Relaxed surfaces of CdBeS2 (Pna21)

Miller indices refer to the conventional cell with roughly a = 6.5 Å, b = 7.7 Å, c = 6.1 Å. A slab's termination, or an adsorbate's site, needn't be the most stable one. Unless it was free, the lattice is the bulk crystal's, which may come from another functional.

A (010) slab (8 Be, 8 Cd and 16 S atoms), relaxed in r2SCAN+rVV10:
32
Lattice="6.1772 0 0 0 6.4137 0 0 0 28.1875" pbc="T T F"
S 2.579 3.858 7.098
S 5.138 6.177 7.546
Cd 0.225 4.085 7.754
Be 3.235 5.592 7.857
S 2.058 0.318 9.089
Cd 3.073 2.632 9.236
Be 6.078 0.447 9.276
S 5.578 2.502 9.551
S 5.554 5.703 11
Be 6.134 3.656 11.239
Cd 3.036 5.855 11.28
S 2.075 3.522 11.425
S 5.154 2.889 12.926
Cd 6.132 0.569 13.107
Be 3.043 2.766 13.131
S 2.468 0.728 13.377
S 2.468 3.935 14.81
Cd 6.132 3.776 15.081
Be 3.043 5.973 15.057
S 5.154 6.096 15.261
S 2.075 0.315 16.763
Be 6.134 0.449 16.948
Cd 3.036 2.648 16.907
S 5.554 2.496 17.188
S 5.578 5.709 18.636
Be 6.078 3.654 18.911
Cd 3.073 5.839 18.951
S 2.058 3.525 19.098
Be 3.235 2.385 20.331
Cd 0.225 0.878 20.433
S 5.138 2.97 20.642
S 2.579 0.651 21.089

A (010) slab (8 Be, 8 Cd and 16 S atoms), relaxed in r2SCAN+rVV10:
32
Lattice="6.1772 0 0 0 6.4137 0 0 0 28.1819" pbc="T T F"
S 5.15 2.95 7.102
S 2.592 0.624 7.511
Cd 0.183 0.92 7.741
Be 3.352 2.482 7.838
S 2.466 3.886 9.072
Be 3.046 5.963 9.247
Cd 6.099 3.788 9.281
S 5.152 6.092 9.56
S 2.054 0.305 10.979
Cd 3.025 2.628 11.228
Be 6.123 0.454 11.255
S 5.553 2.506 11.438
S 5.554 5.708 12.929
Be 6.116 3.663 13.124
Cd 3.036 5.845 13.136
S 2.047 3.53 13.365
S 5.136 2.883 14.817
Cd 6.124 0.568 15.046
Be 3.027 2.75 15.058
S 2.466 0.706 15.253
S 2.465 3.907 16.744
Be 3.034 5.96 16.927
Cd 6.114 3.786 16.953
S 5.143 6.109 17.203
S 2.064 0.322 18.621
Be 6.134 0.451 18.935
Cd 3.01 2.626 18.901
S 5.554 2.528 19.11
Be 0.263 3.932 20.343
Cd 3.271 5.494 20.441
S 5.68 5.79 20.671
S 2.062 3.463 21.08

A (100) slab (8 Be, 8 Cd and 16 S atoms), relaxed in r2SCAN+rVV10:
32
Lattice="6.1772 0 0 0 7.6336 0 0 0 25.4237" pbc="T T F"
S 5.703 6.477 7.1
S 5.179 3.103 7.438
Cd 3.366 6.636 7.718
Be 3.289 2.937 7.971
S 2.083 4.557 8.197
Be 6.081 4.798 8.276
Cd 6.094 0.973 8.357
S 2.464 1.18 8.629
S 5.548 4.978 10.377
Cd 3.03 4.738 10.601
Be 3.043 0.94 10.685
S 5.146 0.719 10.753
S 2.045 6.889 11.444
Be 6.104 6.66 11.535
Cd 6.108 2.867 11.646
S 2.449 2.618 11.837
S 5.538 6.435 13.587
Cd 3.019 6.684 13.778
Be 3.016 2.843 13.888
S 5.134 3.072 13.98
S 2.057 4.536 14.67
Be 6.131 4.757 14.739
Cd 6.118 0.921 14.823
S 2.459 1.161 15.047
S 5.552 4.997 16.795
Be 2.992 0.981 17.148
Cd 3.006 4.79 17.067
S 5.171 0.74 17.227
Be 0.2 6.754 17.452
Cd 0.278 2.819 17.706
S 2.09 6.92 17.986
S 2.614 2.66 18.324

A (110) slab (12 Be, 12 Cd and 24 S atoms), relaxed in r2SCAN+rVV10 with the first 20 atoms held:
48
Lattice="6.1772 0 0 0 9.9703 0 0 0 28.6638" pbc="T T F"
Be 3.074 8.694 11.405
S 5.183 8.606 11.653
S 2.095 4.034 12.145
Be 6.163 4.293 12.101
Be 3.074 2.24 12.639
S 5.183 2.499 12.595
S 2.095 7.897 13.087
Be 6.163 7.809 13.335
S 5.594 5.774 13.522
Cd 3.08 5.678 13.79
S 2.506 1.704 14.612
Cd 6.168 1.424 14.66
S 5.594 8.954 15.039
Cd 3.08 9.234 14.99
Cd 6.168 4.981 15.861
S 2.506 4.885 16.128
Be 3.074 2.849 16.316
S 5.183 2.761 16.563
Be 6.163 8.419 17.011
S 2.095 8.16 17.055
S 2.091 9.854 7.154
S 5.17 8.285 7.602
Be 0.169 9.91 7.727
S 2.082 3.83 8.043
Be 3.227 8.519 8.102
S 5.578 1.635 8.643
Cd 3.005 1.618 8.726
Be 0.32 3.462 8.842
Cd 6.145 7.279 9.672
S 2.506 7.519 9.74
Cd 3.053 5.019 9.995
S 5.595 4.816 10.11
Cd 0.019 0.833 11.02
S 2.532 0.775 11.167
Be 3.084 6.381 17.536
S 5.201 6.604 17.545
S 2.103 2.063 18.014
Be 6.155 2.015 18.301
S 5.607 9.914 18.419
Cd 3.094 9.808 18.72
Cd 3.394 3.541 19.533
S 2.482 5.869 19.539
Cd 6.119 5.454 19.708
S 5.7 2.998 20.074
Cd 0.214 8.766 20.527
Be 3.391 7.291 20.773
S 2.59 9.109 21.072
S 5.183 6.895 21.548

A (320) slab (24 Be, 24 Cd and 48 S atoms), relaxed in r2SCAN+rVV10:
96
Lattice="6.1772 0 0 0 26.2486 0 0 0 24.2949" pbc="T T F"
S 2.015 25.735 7.101
S 5.607 23.492 7.178
S 2.024 5.67 7.304
S 5.643 16.581 7.332
S 5.104 4.042 7.428
S 2.566 19.537 7.445
S 5.132 10.135 7.615
S 2.581 12.523 7.619
Cd 3.318 17.2 7.802
Cd 3.227 23.703 7.765
Be 0.216 25.23 7.819
Be 0.093 5.622 7.882
Cd 0.168 12.24 7.888
Cd 0.267 18.83 7.902
Be 3.167 4.179 7.983
Be 3.238 10.664 8.017
S 2.054 9.326 9.006
S 5.56 7.096 9.129
Cd 2.996 0.455 9.189
Cd 3.021 7 9.183
Be 6.092 9.17 9.192
S 2.099 15.519 9.217
Be 6.144 15.765 9.184
S 5.537 0.164 9.304
Cd 6.091 2.655 9.255
Be 3.07 13.637 9.326
S 2.444 2.923 9.439
S 5.191 13.888 9.388
Be 3.027 20.185 9.375
Cd 6.121 22.38 9.361
S 5.151 20.066 9.66
S 2.458 22.219 9.659
S 5.555 16.934 10.927
S 2.054 19.084 10.92
S 5.545 9.991 11.114
S 2.05 25.282 11.115
Cd 3.025 10.265 11.182
S 2.476 12.754 11.212
Cd 3.034 16.759 11.222
Be 6.114 18.973 11.192
Be 6.115 25.549 11.188
Be 3.04 3.75 11.324
Cd 6.141 5.895 11.311
Cd 6.129 12.466 11.282
Be 3.019 23.419 11.336
S 5.131 23.687 11.313
S 2.488 5.8 11.427
S 5.156 3.576 11.451
S 2.068 2.692 12.844
S 5.577 0.469 12.868
Cd 3.052 0.374 12.983
Be 6.128 2.518 12.971
S 2.043 8.83 12.982
Be 6.108 9.098 12.959
Cd 3.04 20.051 13.013
Be 3.026 6.968 13.107
Be 3.026 13.544 13.103
Cd 6.123 15.758 13.073
S 5.565 19.763 13.083
Cd 6.113 22.253 13.113
S 5.139 7.236 13.18
S 2.457 22.526 13.181
S 5.143 13.433 13.375
S 2.467 15.584 13.368
S 5.546 10.298 14.636
S 2.062 12.451 14.635
S 5.533 3.346 14.856
Cd 3.033 10.137 14.934
Be 6.116 12.332 14.92
S 2.102 18.629 14.907
Cd 3.002 3.614 15.04
S 2.448 6.105 14.991
Be 6.159 18.88 14.969
Cd 6.085 5.814 15.106
Be 3.056 16.752 15.111
S 5.188 16.998 15.078
Be 3.004 23.347 15.103
Cd 6.11 25.517 15.112
S 2.471 25.421 15.165
S 5.142 23.191 15.289
Be 0.078 2.09 16.311
Be 0.15 21.853 16.278
Be 3.182 0.646 16.413
Cd 3.355 13.688 16.393
Cd 3.257 20.277 16.407
Be 3.305 7.287 16.476
Cd 0.138 8.814 16.53
Cd 0.229 15.317 16.493
S 5.67 19.994 16.675
S 2.043 22.382 16.68
S 2.015 2.227 16.867
S 5.655 12.98 16.85
S 5.113 0.598 16.99
S 2.554 15.936 16.963
S 2.518 9.025 17.116
S 5.103 6.782 17.194

A (210) slab (16 Be, 16 Cd and 32 S atoms), relaxed in r2SCAN+rVV10 with the first 23 atoms held:
64
Lattice="6.1772 0 0 0 16.5597 0 0 0 26.04" pbc="T T F"
S 2.095 1.933 10.926
Cd 3.08 16.165 10.939
Be 6.163 1.775 11.136
Be 3.074 6.185 11.777
S 5.183 6.445 11.812
S 2.095 8.045 11.837
Be 6.163 8.305 11.872
Be 3.074 12.715 12.512
S 5.183 12.557 12.723
Cd 6.168 14.885 12.71
S 2.506 14.714 12.937
S 5.594 2.364 13.103
Cd 3.08 2.646 13.14
Cd 6.168 4.807 13.466
S 2.506 5.088 13.502
S 5.594 9.298 13.668
Cd 3.08 9.127 13.895
S 2.095 11.455 13.883
Be 6.163 11.297 14.093
Be 3.074 15.706 14.734
S 2.095 1.007 14.793
Be 6.163 1.268 14.828
S 5.183 15.967 14.769
S 5.687 16.364 7.08
S 2.605 2.736 7.511
Cd 3.373 0.384 7.606
S 5.667 6.75 7.693
Cd 0.308 1.973 7.882
S 2.073 8.99 7.893
Cd 3.285 6.89 8.285
Be 0.268 8.406 8.531
S 5.197 13.413 8.694
S 2.12 15.092 8.796
Be 6.112 15.285 8.818
Be 3.296 13.499 9.239
Be 3.072 3.183 9.495
Cd 6.172 5.372 9.723
S 5.197 3.037 9.752
S 2.511 5.183 9.98
S 5.592 9.416 10.139
Cd 3.043 9.685 10.095
Cd 6.13 11.916 10.435
S 2.499 12.143 10.552
S 5.601 16.316 10.691
Be 3.041 5.636 15.519
S 5.175 5.522 15.701
Cd 6.136 7.861 15.754
S 2.494 7.689 15.886
S 5.572 11.89 16.039
Cd 3.029 12.127 16.171
Cd 6.13 14.324 16.496
S 2.5 14.61 16.469
S 5.58 2.254 16.631
Be 0.194 4.132 16.555
Cd 3.022 2.208 16.88
S 2.091 4.507 16.976
Be 3.222 9.029 17.268
Be 0.121 10.476 17.336
S 5.158 8.91 17.819
S 2.065 10.564 17.872
Be 3.38 15.633 18.055
Cd 0.254 0.527 18.31
S 5.173 15.025 18.703
S 2.619 0.733 18.883

A (120) slab (16 Be, 16 Cd and 32 S atoms), relaxed in r2SCAN+rVV10:
64
Lattice="6.1772 0 0 0 14.9269 0 0 0 25.9121" pbc="T T F"
S 2.073 14.831 7.079
S 2.6 4.009 7.258
S 2.074 10.831 7.451
S 2.614 7.458 7.633
Be 0.32 14.756 7.95
Cd 0.31 3.684 7.955
Cd 0.237 7.51 7.954
Be 0.202 11.131 7.99
Cd 3.01 1.802 8.403
Cd 2.978 12.935 8.433
S 5.555 12.974 8.356
Be 3.014 5.61 8.537
Be 2.974 9.312 8.55
S 5.152 9.582 8.483
S 5.542 1.493 8.706
S 5.157 5.572 8.881
S 2.051 5.412 10.452
S 2.447 9.482 10.642
S 2.068 1.456 10.807
Be 6.136 1.674 10.765
Be 6.127 5.405 10.761
Cd 6.112 9.243 10.859
Cd 6.13 12.993 10.873
S 2.472 12.987 10.994
S 5.558 3.545 11.6
S 5.135 0.164 11.816
Cd 3.033 3.543 11.833
Cd 3.021 7.307 11.784
Be 2.995 11.132 11.861
Be 3.019 14.847 11.878
S 5.535 7.049 11.979
S 5.102 11.113 12.189
S 2.014 10.933 13.723
S 2.446 0.07 13.933
Be 6.107 7.199 14.034
Cd 6.122 3.576 14.079
S 2.047 6.955 14.096
Be 6.083 10.914 14.051
Cd 6.11 14.739 14.128
S 2.469 3.574 14.312
S 5.56 9.059 14.918
Cd 3.042 9.053 15.039
Be 3.048 5.445 15.147
S 5.157 5.663 15.105
Cd 3.023 12.803 15.053
Be 3.038 1.714 15.151
S 5.536 12.564 15.27
S 5.14 1.707 15.46
S 2.068 1.548 17.031
S 2.453 5.626 17.206
Be 6.102 1.509 17.375
S 2.063 12.464 17.429
Be 6.062 12.734 17.362
Cd 6.099 5.317 17.509
Cd 6.066 9.111 17.479
S 2.466 9.072 17.556
Be 3.29 10.915 17.922
Cd 3.398 3.435 17.957
Be 3.409 7.291 17.962
Cd 3.325 14.536 17.958
S 5.703 14.588 18.279
S 5.163 11.215 18.461
S 5.688 3.11 18.654
S 5.161 7.215 18.833
